Relaxed crystal structures

Co2NbMoS6 (P63/mmc), relaxed in r2SCAN+rVV10:
{"group": "P6_3/mmc", "cell": {"a": 3.279, "c": 37.447}, "sites": [["Co", "4f", "1/3", "2/3", 0.1026], ["Nb", "2a", 0, 0, 0], ["Mo", "2b", 0, 0, 0.25], ["S", "4e", 0, 0, 0.1287], ["S", "4f", "1/3", "2/3", 0.0427], ["S", "4f", "1/3", "2/3", 0.7093]]}

Co2NbMoS6 (P1), relaxed in r2SCAN+rVV10:
{"group": "P1", "cell": {"a": 5.783, "b": 6.564, "c": 8.714, "alpha": 80.45, "beta": 89.98, "gamma": 89.82}, "sites": [["Co", "1a", 0, 0, 0], ["Co", "1a", 0.0525, 0.0081, 0.5008], ["Co", "1a", 0.5023, 0.4956, 0.9978], ["Co", "1a", 0.5577, 0.4969, 0.5016], ["Nb", "1a", 0.5686, 0.1524, 0.843], ["Nb", "1a", 0.9913, 0.6472, 0.3456], ["Mo", "1a", 0.5678, 0.8538, 0.1503], ["Mo", "1a", 0.9889, 0.3523, 0.6533], ["S", "1a", 0.1777, 0.0168, 0.7619], ["S", "1a", 0.1967, 0.6991, 0.0822], ["S", "1a", 0.2254, 0.3381, 0.426], ["S", "1a", 0.3331, 0.1591, 0.0774], ["S", "1a", 0.369, 0.4918, 0.7346], ["S", "1a", 0.3713, 0.8051, 0.4139], ["S", "1a", 0.6745, 0.4867, 0.2468], ["S", "1a", 0.6843, 0.1624, 0.5684], ["S", "1a", 0.7153, 0.8075, 0.9071], ["S", "1a", 0.8393, 0.6897, 0.5952], ["S", "1a", 0.8787, 0.018, 0.2493], ["S", "1a", 0.8797, 0.3397, 0.9277]]}

Co2NbMoS6 (P3m1), relaxed in r2SCAN+rVV10:
{"group": "P3m1", "cell": {"a": 6.824, "c": 16.916}, "sites": [["Nb", "3d", 0.4776, 0.5224, 0.007], ["S", "3d", 0.155, 0.845, 0.0927], ["S", "1c", "2/3", "1/3", 0.0826], ["Nb", "1b", "1/3", "2/3", 0.161], ["Co", "1c", "2/3", "1/3", 0.2166], ["S", "3d", 0.4912, 0.5088, 0.2672], ["S", "1a", 0, 0, 0.252], ["Mo", "3d", 0.1369, 0.8631, 0.3524], ["S", "3d", 0.8215, 0.1785, 0.4334], ["S", "1b", "1/3", "2/3", 0.4205], ["Mo", "1a", 0, 0, 0.4923], ["Co", "1b", "1/3", "2/3", 0.554], ["S", "3d", 0.1532, 0.8468, 0.5962], ["S", "1c", "2/3", "1/3", 0.6034], ["Co", "3d", 0.8312, 0.1688, 0.6703], ["S", "3d", 0.5193, 0.4807, 0.7464], ["S", "1a", 0, 0, 0.7376], ["Co", "1b", "1/3", "2/3", 0.7745], ["Co", "1c", "2/3", "1/3", 0.8329], ["Co", "1a", 0, 0, 0.8687], ["S", "3d", 0.8216, 0.1784, 0.9156], ["S", "1b", "1/3", "2/3", 0.9058]]}

Co2NbMoS6 (P3m1), relaxed in r2SCAN+rVV10:
{"group": "P3m1", "cell": {"a": 6.582, "c": 34.919}, "sites": [["Co", "1a", 0, 0, 0], ["Co", "1c", "2/3", "1/3", 0.0194], ["Co", "1b", "1/3", "2/3", 0.9805], ["S", "3d", 0.8487, 0.1513, 0.0412], ["S", "1b", "1/3", "2/3", 0.0439], ["S", "3d", 0.1512, 0.8488, 0.9588], ["S", "1c", "2/3", "1/3", 0.9561], ["Co", "3d", 0.1666, 0.8334, 0.0784], ["Co", "3d", 0.8335, 0.1665, 0.9216], ["S", "3d", 0.4829, 0.5171, 0.1161], ["S", "1a", 0, 0, 0.1122], ["S", "3d", 0.5172, 0.4828, 0.8841], ["S", "1a", 0, 0, 0.8875], ["Co", "1c", "2/3", "1/3", 0.1337], ["Co", "1b", "1/3", "2/3", 0.8668], ["Co", "1b", "1/3", "2/3", 0.1584], ["Co", "1c", "2/3", "1/3", 0.8416], ["Co", "1a", 0, 0, 0.1743], ["Co", "1a", 0, 0, 0.8249], ["S", "3d", 0.1743, 0.8257, 0.1967], ["S", "1c", "2/3", "1/3", 0.1965], ["S", "3d", 0.8255, 0.1745, 0.804], ["S", "1b", "1/3", "2/3", 0.804], ["Nb", "3d", 0.8283, 0.1717, 0.2421], ["Nb", "1b", "1/3", "2/3", 0.2445], ["Nb", "3d", 0.1696, 0.8304, 0.759], ["Nb", "1c", "2/3", "1/3", 0.7559], ["S", "3d", 0.1642, 0.8358, 0.2877], ["S", "1c", "2/3", "1/3", 0.2883], ["S", "3d", 0.8355, 0.1645, 0.7134], ["S", "1b", "1/3", "2/3", 0.7135], ["Co", "1b", "1/3", "2/3", 0.3273], ["S", "3d", 0.501, 0.499, 0.3691], ["S", "1a", 0, 0, 0.3694], ["Mo", "3d", 0.8349, 0.1651, 0.4128], ["Mo", "1b", "1/3", "2/3", 0.4127], ["S", "3d", 0.4995, 0.5005, 0.4561], ["S", "1a", 0, 0, 0.4567], ["S", "3d", 0.1666, 0.8334, 0.5422], ["S", "1c", "2/3", "1/3", 0.5422], ["Mo", "3d", 0.5, 0.5, 0.5857], ["Mo", "1a", 0, 0, 0.5858], ["S", "3d", 0.1668, 0.8332, 0.6292], ["S", "1c", "2/3", "1/3", 0.6292]]}

Co2NbMoS6 (P-3m1), relaxed in r2SCAN+rVV10:
{"group": "P-3m1", "cell": {"a": 6.593, "c": 34.885}, "sites": [["Co", "1a", 0, 0, 0], ["Co", "2d", "2/3", "1/3", 0.0197], ["S", "6i", 0.849, 0.151, 0.0413], ["S", "2d", "1/3", "2/3", 0.0442], ["Co", "6i", 0.1667, 0.8333, 0.0785], ["S", "6i", 0.4832, 0.5168, 0.116], ["S", "2c", 0, 0, 0.1125], ["Co", "2d", "2/3", "1/3", 0.1332], ["Co", "2d", "1/3", "2/3", 0.1583], ["Co", "2c", 0, 0, 0.1752], ["S", "6i", 0.1745, 0.8255, 0.1967], ["S", "2d", "2/3", "1/3", 0.1964], ["Nb", "6i", 0.8313, 0.1687, 0.2414], ["Mo", "2d", "1/3", "2/3", 0.2431], ["S", "6i", 0.1673, 0.8327, 0.286], ["S", "2d", "2/3", "1/3", 0.2865], ["S", "6i", 0.8301, 0.1699, 0.3706], ["S", "2d", "1/3", "2/3", 0.3712], ["Mo", "6i", 0.4985, 0.5015, 0.4149], ["Nb", "2c", 0, 0, 0.4139], ["S", "6i", 0.831, 0.169, 0.4586], ["S", "2d", "1/3", "2/3", 0.4581], ["Co", "1b", 0, 0, 0.5]]}

Co2NbMoS6 (R-3m), relaxed in r2SCAN+rVV10:
{"group": "R-3m", "cell": {"a": 6.563, "c": 104.623}, "sites": [["Co", "3a", 0, 0, 0], ["Co", "6c", "2/3", "1/3", 0.0065], ["S", "18h", 0.8484, 0.1516, 0.0137], ["S", "6c", "1/3", "2/3", 0.0146], ["Co", "18h", 0.1659, 0.8341, 0.0261], ["S", "18h", 0.4829, 0.5171, 0.0387], ["S", "6c", 0, 0, 0.0375], ["Co", "6c", "2/3", "1/3", 0.0449], ["Co", "6c", "1/3", "2/3", 0.0525], ["S", "18h", 0.1703, 0.8297, 0.0661], ["S", "6c", "2/3", "1/3", 0.0658], ["Nb", "18h", 0.8304, 0.1696, 0.0809], ["Mo", "6c", "1/3", "2/3", 0.0813], ["S", "18h", 0.1668, 0.8332, 0.0958], ["S", "6c", "2/3", "1/3", 0.0961], ["Co", "6c", "1/3", "2/3", 0.1091], ["S", "18h", 0.5024, 0.4976, 0.1235], ["S", "6c", 0, 0, 0.1235], ["Mo", "18h", 0.8363, 0.1637, 0.1382], ["Nb", "6c", "1/3", "2/3", 0.1384], ["S", "18h", 0.5038, 0.4962, 0.153], ["S", "6c", 0, 0, 0.1527], ["Co", "3b", 0, 0, 0.5]]}

Co2NbMoS6 (C2/m), relaxed in r2SCAN+rVV10:
{"group": "C2/m", "cell": {"a": 11.34, "b": 6.563, "c": 17.792, "beta": 102.48}, "sites": [["Co", "2b", 0, 0.5, 0], ["Co", "4e", 0.25, 0.25, 0], ["S", "4i", 0.2074, 0, 0.0743], ["S", "8j", 0.9338, 0.2758, 0.0753], ["S", "4i", 0.6904, 0, 0.0699], ["Co", "4i", 0.0374, 0, 0.1123], ["Co", "4i", 0.3836, 0, 0.159], ["S", "4i", 0.5805, 0, 0.2379], ["S", "8j", 0.8275, 0.2504, 0.2374], ["S", "4i", 0.0818, 0, 0.2389], ["Nb", "4i", 0.4431, 0, 0.3286], ["Nb", "4i", 0.9455, 0, 0.3275], ["Mo", "8j", 0.6915, 0.2529, 0.3267], ["S", "4i", 0.6423, 0, 0.4158], ["S", "8j", 0.887, 0.2478, 0.4177], ["S", "4i", 0.1422, 0, 0.4159], ["Co", "2d", 0, 0.5, 0.5]]}

Co2NbMoS6 (C2/m), relaxed in r2SCAN+rVV10:
{"group": "C2/m", "cell": {"a": 11.349, "b": 6.567, "c": 35.05, "beta": 96.08}, "sites": [["Co", "2a", 0, 0, 0], ["Co", "4i", 0.6738, 0, 0.0193], ["S", "4i", 0.8624, 0, 0.0416], ["S", "8j", 0.0899, 0.2272, 0.0414], ["S", "4i", 0.3487, 0, 0.0439], ["Co", "4i", 0.1925, 0, 0.0784], ["Co", "8j", 0.9437, 0.2489, 0.0785], ["S", "4i", 0.5239, 0, 0.1162], ["S", "8j", 0.7976, 0.2771, 0.1169], ["S", "4i", 0.0378, 0, 0.1126], ["Co", "4i", 0.7129, 0, 0.1347], ["Co", "4i", 0.3897, 0, 0.1581], ["S", "4i", 0.2315, 0, 0.1974], ["S", "8j", 0.9845, 0.2505, 0.1971], ["S", "4i", 0.7308, 0, 0.1978], ["Nb", "4i", 0.9111, 0, 0.2421], ["Mo", "8j", 0.1653, 0.2532, 0.2417], ["Nb", "4i", 0.4145, 0, 0.2425], ["S", "4i", 0.2593, 0, 0.286], ["S", "8j", 0.0151, 0.248, 0.2869], ["S", "4i", 0.7591, 0, 0.2863], ["Co", "4i", 0.4439, 0, 0.3283], ["S", "4i", 0.628, 0, 0.3701], ["S", "8j", 0.8724, 0.248, 0.3692], ["S", "4i", 0.1279, 0, 0.3695], ["Nb", "4i", 0.9768, 0, 0.414], ["Mo", "8j", 0.2216, 0.2454, 0.4141], ["Nb", "4i", 0.4725, 0, 0.4139], ["S", "4i", 0.6562, 0, 0.4578], ["S", "8j", 0.9019, 0.2484, 0.4587], ["S", "4i", 0.1569, 0, 0.4586], ["Co", "2d", 0, 0.5, 0.5]]}

CoNb2Mo2S8 (Imm2), relaxed in r2SCAN+rVV10:
{"group": "Imm2", "cell": {"a": 7.11, "b": 6.769, "c": 9.823}, "sites": [["Co", "2a", 0, 0, 0], ["Nb", "4c", 0.2336, 0, 0.6184], ["Mo", "4d", 0, 0.1949, 0.4149], ["S", "4c", 0.7271, 0, 0.3791], ["S", "4d", 0, 0.2516, 0.6543], ["S", "4c", 0.7209, 0, 0.8874], ["S", "4d", 0, 0.25, 0.1532]]}

Co2NbMoS6 (C2/m), relaxed in r2SCAN+rVV10:
{"group": "C2/m", "cell": {"a": 34.671, "b": 3.296, "c": 5.715, "beta": 93.48}, "sites": [["Co", "4i", 0.1748, 0, 0.2239], ["Co", "4i", 0.2524, 0, 0.261], ["Nb", "4i", 0.4114, 0, 0.2987], ["Mo", "4i", 0.089, 0, 0.194], ["S", "4i", 0.0434, 0, 0.854], ["S", "4i", 0.1339, 0, 0.8817], ["S", "4i", 0.2148, 0, 0.5651], ["S", "4i", 0.2838, 0, 0.9257], ["S", "4i", 0.3674, 0, 0.6196], ["S", "4i", 0.4552, 0, 0.6565]]}

Co3S4 (C2/m), relaxed in r2SCAN+rVV10:
{"group": "I2/m", "cell": {"a": 5.806, "b": 3.354, "c": 10.301, "beta": 89.45}, "sites": [["Co", "2a", 0, 0, 0], ["Co", "4i", 0.9897, 0, 0.2582], ["S", "4i", 0.3359, 0, 0.3612], ["S", "4i", 0.3255, 0, 0.866]]}
